Relaxed point defects in TeS2Sr3 (Immm)

Each is one defect in a periodic cell, named by the atoms that it adds and removes. Nearby atoms may have rearranged, and its site needn't be the most stable one. Unless it was free, the lattice is the bulk crystal's, which may come from another functional.

Te in place of one Sr atom (S16Sr23Te9, charge -3, atomic moments summing to 0.6 μB), relaxed in r2SCAN+rVV10:
48
Lattice="8.768 0 -6.2963 -8.768 0 -6.2963 0 13.2465 0" pbc="T T T"
Sr -0.001 0.077 -9.451
Te 0.01 3.251 -9.47
Te -2.219 6.642 -9.451
Sr -4.366 9.046 -9.452
Sr 4.37 9.05 -9.452
S -2.184 11.063 -9.453
S 2.183 11.063 -9.452
S -2.767 1.989 -9.411
S 2.77 1.987 -9.418
Te 2.227 6.65 -9.449
Sr 0 8.99 -9.448
Sr -2.087 2.519 -6.555
Sr 2.082 2.522 -6.569
Te -4.402 0.03 -6.305
Te 4.399 0.035 -6.305
S -4.395 4.479 -6.292
S 4.388 4.479 -6.294
Sr -6.62 6.61 -6.283
Sr -2.162 6.614 -6.323
Sr 2.151 6.611 -6.322
Sr 6.608 6.613 -6.285
S -0.001 8.85 -6.308
S -4.385 8.851 -6.306
S 4.386 8.851 -6.304
Sr -6.567 10.856 -6.262
Sr -2.209 10.86 -6.347
Sr 2.209 10.859 -6.346
Sr 6.565 10.858 -6.262
Te 0.001 13.224 -6.3
Sr -6.701 2.539 -5.952
S -0.004 4.613 -6.017
Sr 6.7 2.542 -5.945
Sr 0.001 0.097 -3.164
S -2.108 2.183 -3.223
S 2.107 2.184 -3.213
Sr -0.001 4.218 -3.168
Te -2.197 6.714 -3.157
Te 2.198 6.715 -3.157
Sr 0 9.036 -3.159
S -2.124 11.028 -3.157
S 2.126 11.026 -3.158
Sr -4.131 13.195 -3.159
Sr 4.132 13.196 -3.159
Sr -4.273 4.232 -3.139
Sr 4.271 4.231 -3.135
S -0.005 4.606 -0.323
S -0.002 8.847 -0.001
Te -0.002 13.24 -0.028

Sr in place of one S atom (S15Sr25Te8, charge +2), loosely relaxed in r2SCAN+rVV10:
48
Lattice="8.768 0 -6.2963 -8.768 0 -6.2963 0 13.2465 0" pbc="T T T"
Te -2.135 6.56 -9.568
Te 2.137 6.555 -9.571
S -2.205 2.12 -9.455
S 2.208 2.121 -9.455
Sr 0.004 9.053 -9.486
S -2.182 11.037 -9.474
S 2.185 11.039 -9.474
Sr 0.001 13.21 -9.471
Sr -4.388 9.095 -9.436
Sr 4.387 9.093 -9.434
Sr 0 4.05 -9.321
Te 0.002 0.037 -6.303
Sr -2.198 2.315 -6.331
Sr 2.201 2.312 -6.331
Sr -6.559 2.376 -6.307
Sr 6.56 2.378 -6.307
S -4.203 4.383 -6.293
S 0.004 4.391 -6.342
S 4.202 4.384 -6.293
Sr -2.001 6.628 -6.296
Sr 2.003 6.632 -6.3
Sr -5.705 6.727 -6.268
Sr 5.708 6.727 -6.268
S -0.001 8.802 -6.294
S -4.141 8.938 -6.293
S 4.148 8.937 -6.293
Sr -6.564 10.859 -6.302
Sr -2.11 10.926 -6.31
Sr 2.115 10.921 -6.31
Sr 6.564 10.86 -6.303
Te -4.389 13.222 -6.318
Te 4.393 13.224 -6.318
Sr -0.001 3.987 -3.417
S -2.21 2.11 -3.167
S 2.211 2.111 -3.167
Sr -4.378 4.104 -3.155
Sr 4.383 4.102 -3.154
Sr 0.001 9.076 -3.151
Sr -4.384 13.201 -3.168
Sr 4.386 13.201 -3.168
S -2.184 11.04 -3.137
S 2.184 11.042 -3.136
Sr 0 13.205 -3.14
Te -2.11 6.536 -2.993
Te 2.114 6.535 -2.995
Sr 0.002 6.011 -0.23
S -0.001 8.842 -0.004
Te 0 13.237 -0.011

Sr in place of one S atom (S15Sr25Te8, charge +4), loosely relaxed in r2SCAN+rVV10:
48
Lattice="8.768 0 -6.2963 -8.768 0 -6.2963 0 13.2465 0" pbc="T T T"
Te -2.061 6.482 -9.699
Te 2.061 6.481 -9.703
S -2.204 2.133 -9.518
S 2.207 2.134 -9.517
Sr -0.001 9.094 -9.476
S -2.193 11.037 -9.487
S 2.194 11.035 -9.488
Sr 0 13.191 -9.474
Sr 0.001 3.976 -9.156
Te 0.003 0.06 -6.309
Sr -6.373 2.254 -6.308
Sr -2.186 2.295 -6.309
Sr 2.184 2.297 -6.31
Sr 6.378 2.254 -6.308
S -4.19 4.353 -6.308
S 0.001 4.405 -6.312
S 4.194 4.355 -6.308
Sr -1.988 6.627 -6.311
Sr 1.992 6.63 -6.312
Sr -5.589 6.737 -6.301
Sr 5.597 6.744 -6.302
S 0 8.765 -6.308
S 4.092 8.95 -6.307
S -4.09 8.951 -6.308
Sr -6.543 10.908 -6.313
Sr -2.058 10.916 -6.313
Sr 2.061 10.913 -6.313
Sr 6.544 10.908 -6.313
Te -4.307 13.183 -6.31
Te 4.305 13.186 -6.31
Sr 0 3.972 -3.472
Sr -4.38 4.104 -3.158
Sr 4.385 4.103 -3.158
Sr -4.381 9.09 -3.16
Sr -0.001 9.103 -3.159
Sr 4.385 9.091 -3.161
Sr -4.383 13.18 -3.165
Sr 4.383 13.181 -3.16
S -2.202 2.133 -3.104
S 2.204 2.134 -3.105
S -2.194 11.038 -3.131
S 2.194 11.036 -3.131
Sr 0.001 13.189 -3.145
Te -2.055 6.481 -2.913
Te 2.059 6.481 -2.91
Sr 0.004 6.31 -0.052
Te 0.002 0.136 -0.013
S -0.001 8.99 -0.015

Sr in place of one S atom (S15Sr25Te8, charge +3, atomic moments summing to 0.2 μB), loosely relaxed in r2SCAN+rVV10:
48
Lattice="8.768 0 -6.2963 -8.768 0 -6.2963 0 13.2465 0" pbc="T T T"
Te -2.107 6.522 -9.619
Te 2.108 6.522 -9.62
S -2.203 2.123 -9.483
S 2.206 2.123 -9.483
Sr 0.001 9.069 -9.486
S -2.188 11.036 -9.476
S 2.19 11.036 -9.475
Sr 0.001 13.195 -9.464
Sr -4.381 9.094 -9.44
Sr 4.382 9.094 -9.441
Sr 0.001 4.015 -9.256
Te 0 0.056 -6.3
Sr -6.496 2.322 -6.306
Sr -2.2 2.306 -6.33
Sr 2.202 2.307 -6.33
Sr 6.499 2.323 -6.306
S -4.217 4.375 -6.296
S 0.001 4.395 -6.336
S 4.219 4.376 -6.296
Sr -2 6.626 -6.308
Sr 2.002 6.626 -6.308
Sr -5.661 6.756 -6.275
Sr 5.664 6.757 -6.275
S 0.001 8.787 -6.297
S -4.109 8.949 -6.294
S 4.113 8.95 -6.294
Sr -6.564 10.878 -6.302
Sr -2.084 10.936 -6.309
Sr 2.086 10.936 -6.309
Sr 6.565 10.879 -6.302
Te -4.365 13.212 -6.312
Te 4.366 13.214 -6.313
Sr 0.001 3.968 -3.452
Sr -4.384 4.098 -3.154
Sr 4.386 4.099 -3.155
Sr 0.001 9.095 -3.157
Sr -4.383 13.194 -3.164
Sr 4.385 13.194 -3.164
S -2.207 2.119 -3.135
S 2.209 2.119 -3.135
S -2.191 11.038 -3.132
S 2.193 11.038 -3.132
Sr 0.001 13.195 -3.143
Te -2.09 6.507 -2.96
Te 2.094 6.507 -2.96
Sr 0.002 6.121 -0.216
Te 0.001 0.039 -0.01
S 0.001 8.879 -0.01

Sr in place of one Te atom (S16Sr25Te7, charge +2), loosely relaxed in r2SCAN+rVV10:
48
Lattice="8.768 0 -6.2963 -8.768 0 -6.2963 0 13.2465 0" pbc="T T T"
Sr -1.451 0 -11.399
S -2.096 2.075 -9.56
S -2.095 11.17 -9.563
Sr -4.356 4.212 -9.457
Sr 0.019 4.202 -9.496
Te -2.166 6.621 -9.48
Te 2.163 6.62 -9.525
Sr -4.354 9.036 -9.456
Sr 0.019 9.044 -9.496
S 2.28 2.198 -9.42
S 2.28 11.047 -9.419
Sr 0.502 13.244 -9.009
Sr 6.471 2.785 -6.641
Sr 6.47 10.46 -6.634
S -4.389 4.401 -6.359
S -0.017 4.418 -6.357
Sr -6.571 6.624 -6.38
Sr 2.115 6.624 -6.371
S -4.386 8.843 -6.359
S -0.019 8.828 -6.357
Te -4.396 0 -6.332
Te 4.471 0 -6.344
Sr -6.622 2.38 -6.326
Sr -2.18 2.395 -6.313
S 4.312 4.532 -6.333
Sr -2.202 6.622 -6.335
Sr 6.582 6.623 -6.318
S 4.314 8.711 -6.333
Sr -6.621 10.864 -6.323
Sr -2.182 10.852 -6.314
Sr 2.213 2.478 -6.246
Sr 2.214 10.764 -6.242
Te 0.061 13.245 -6.013
Sr -4.399 4.278 -3.297
Sr -4.401 8.966 -3.294
S -2.177 2.208 -3.211
Sr 0.044 4.247 -3.243
Te -2.171 6.622 -3.17
Te 2.245 6.622 -3.221
Sr 0.047 8.995 -3.241
S -2.175 11.034 -3.209
Sr -4.274 13.245 -3.217
S 2.196 2.189 -3.127
S 2.194 11.057 -3.126
Sr 4.198 13.244 -3.13
Sr -0.004 0 -2.855
S 0.018 4.456 -0.057
S 0.017 8.788 -0.058

Sr in place of one Te atom (S16Sr25Te7, charge +4), relaxed in r2SCAN+rVV10:
48
Lattice="8.768 0 -6.2963 -8.768 0 -6.2963 0 13.2465 0" pbc="T T T"
Sr 1.166 0.924 -11.437
S 1.823 11.466 -9.915
S -2.163 2.052 -9.606
Te -2.131 6.609 -9.528
Sr -0.028 9.057 -9.485
Sr 0.014 4.178 -9.419
Te 2.14 6.645 -9.419
Sr 4.374 8.982 -9.424
S -2.362 10.968 -9.417
S 2.204 2.15 -9.271
Sr -0.474 13.027 -8.976
Sr -6.104 3.085 -7.177
Sr 6.336 2.47 -6.453
Te -4.714 0.211 -6.37
Sr 2.176 2.384 -6.354
S 4.348 4.497 -6.41
Sr 6.493 6.665 -6.359
Sr -6.493 10.617 -6.429
Te 4.466 13.142 -6.357
Sr -2.197 2.47 -6.286
S 0.007 4.407 -6.344
S -4.128 4.677 -6.252
Sr 2.122 6.619 -6.269
Sr -2.038 6.689 -6.345
S -4.344 8.786 -6.257
S 4.279 8.759 -6.297
S 0.013 8.877 -6.304
Sr 6.447 10.617 -6.263
S -8.626 3.678 -6.2
Sr -6.455 6.713 -6.223
Sr -2.243 10.798 -6.176
Sr 2.148 10.835 -6.127
Te -0.072 13.237 -6.064
Sr 4.549 4.247 -3.504
S 2.179 2.091 -3.423
Sr -0.095 4.122 -3.34
Sr -4.421 4.233 -3.23
Te -2.194 6.583 -3.172
Sr -4.351 13.217 -3.179
Sr 4.289 13.167 -3.233
S -2.225 2.092 -3.142
Sr -0.025 8.944 -3.137
Sr 4.325 8.884 -3.134
S 2.113 11.033 -3.083
Te 2.161 6.393 -3.048
S -2.21 11.051 -3.046
Sr -0.048 13.216 -3.05
S -0.01 8.798 -0.033

Sr in place of one Te atom (S16Sr25Te7, charge -2), loosely relaxed in r2SCAN+rVV10:
48
Lattice="8.768 0 -6.2963 -8.768 0 -6.2963 0 13.2465 0" pbc="T T T"
S -2.211 2.165 -9.473
Sr -0.001 4.171 -9.459
Te -2.182 6.621 -9.459
Te 2.16 6.623 -9.457
Sr -0.002 9.071 -9.46
S -2.213 11.076 -9.471
S 2.217 2.185 -9.428
Sr -4.399 4.234 -9.427
Sr -4.396 9.01 -9.428
S 2.215 11.06 -9.426
Sr 0.043 13.243 -9.361
Te 4.614 -0.001 -6.303
Sr 8.271 0.017 -6.294
Sr -2.202 2.404 -6.303
Sr 2.21 2.41 -6.303
Sr -6.553 2.502 -6.304
Sr 6.452 2.723 -6.307
S -0.011 4.408 -6.302
S -4.367 4.453 -6.302
S 4.3 4.527 -6.303
Sr -6.567 6.622 -6.304
Sr -2.182 6.622 -6.304
Sr 2.112 6.622 -6.303
Sr 6.558 6.624 -6.304
S 4.304 8.723 -6.303
S -4.368 8.79 -6.303
S -0.01 8.836 -6.302
Sr 6.462 10.531 -6.306
Sr -6.554 10.74 -6.307
Sr -2.202 10.84 -6.302
Sr 2.212 10.833 -6.304
Te -4.466 13.245 -6.305
Te 0.031 13.244 -6.295
Sr -4.388 -0.001 -3.163
Sr 4.38 -0.001 -3.15
S 2.218 2.185 -3.183
Sr -4.399 4.234 -3.179
Sr -4.397 9.009 -3.179
S 2.216 11.06 -3.181
Sr 0.042 13.243 -3.239
S -2.212 2.166 -3.138
Sr -0.001 4.171 -3.145
Te -2.183 6.621 -3.149
Te 2.162 6.623 -3.15
Sr -0.002 9.072 -3.149
S -2.216 11.075 -3.142
S 0.008 4.475 -0.005
S 0.007 8.766 -0.005

Sr in place of one Te atom (S16Sr25Te7, charge +3, atomic moments summing to 0.2 μB), loosely relaxed in r2SCAN+rVV10:
48
Lattice="8.768 0 -6.2963 -8.768 0 -6.2963 0 13.2465 0" pbc="T T T"
Sr -1.461 0.001 -11.399
S -2.075 2.06 -9.608
S -2.073 11.185 -9.61
S 2.263 2.181 -9.469
Sr 0.023 4.213 -9.497
Te -2.163 6.622 -9.483
Te 2.174 6.622 -9.528
Sr 0.024 9.03 -9.496
S 2.263 11.063 -9.468
Sr 0.487 13.245 -8.993
Sr 6.422 2.812 -6.607
Sr 6.423 10.433 -6.605
S -4.361 4.422 -6.36
S -0.023 4.406 -6.355
Sr -6.576 6.622 -6.379
Sr 2.086 6.623 -6.368
S -4.361 8.822 -6.359
S -0.023 8.84 -6.355
Te -4.428 -0.001 -6.336
Te 4.484 0 -6.35
Sr -2.18 2.396 -6.297
Sr -6.536 2.467 -6.332
S 4.289 4.548 -6.334
Sr -2.182 6.622 -6.334
Sr 6.577 6.622 -6.318
S 4.29 8.696 -6.333
Sr -6.536 10.777 -6.331
Sr -2.181 10.849 -6.295
Sr 2.203 2.489 -6.248
Sr 2.204 10.755 -6.247
Te 0.062 13.245 -6.027
Sr -4.395 4.278 -3.283
Sr -4.395 8.966 -3.282
Sr -4.275 -0.001 -3.219
S -2.157 2.187 -3.166
Sr 4.41 4.225 -3.167
Sr 0.038 4.254 -3.233
Te -2.173 6.621 -3.164
Te 2.239 6.623 -3.215
Sr 0.038 8.989 -3.232
Sr 4.41 9.019 -3.166
S -2.157 11.058 -3.165
Sr 4.177 -0.001 -3.135
S 2.18 2.18 -3.106
S 2.18 11.065 -3.106
Sr 0.007 -0.001 -2.916
S 0.017 8.831 -0.05
S 0.017 4.413 -0.05
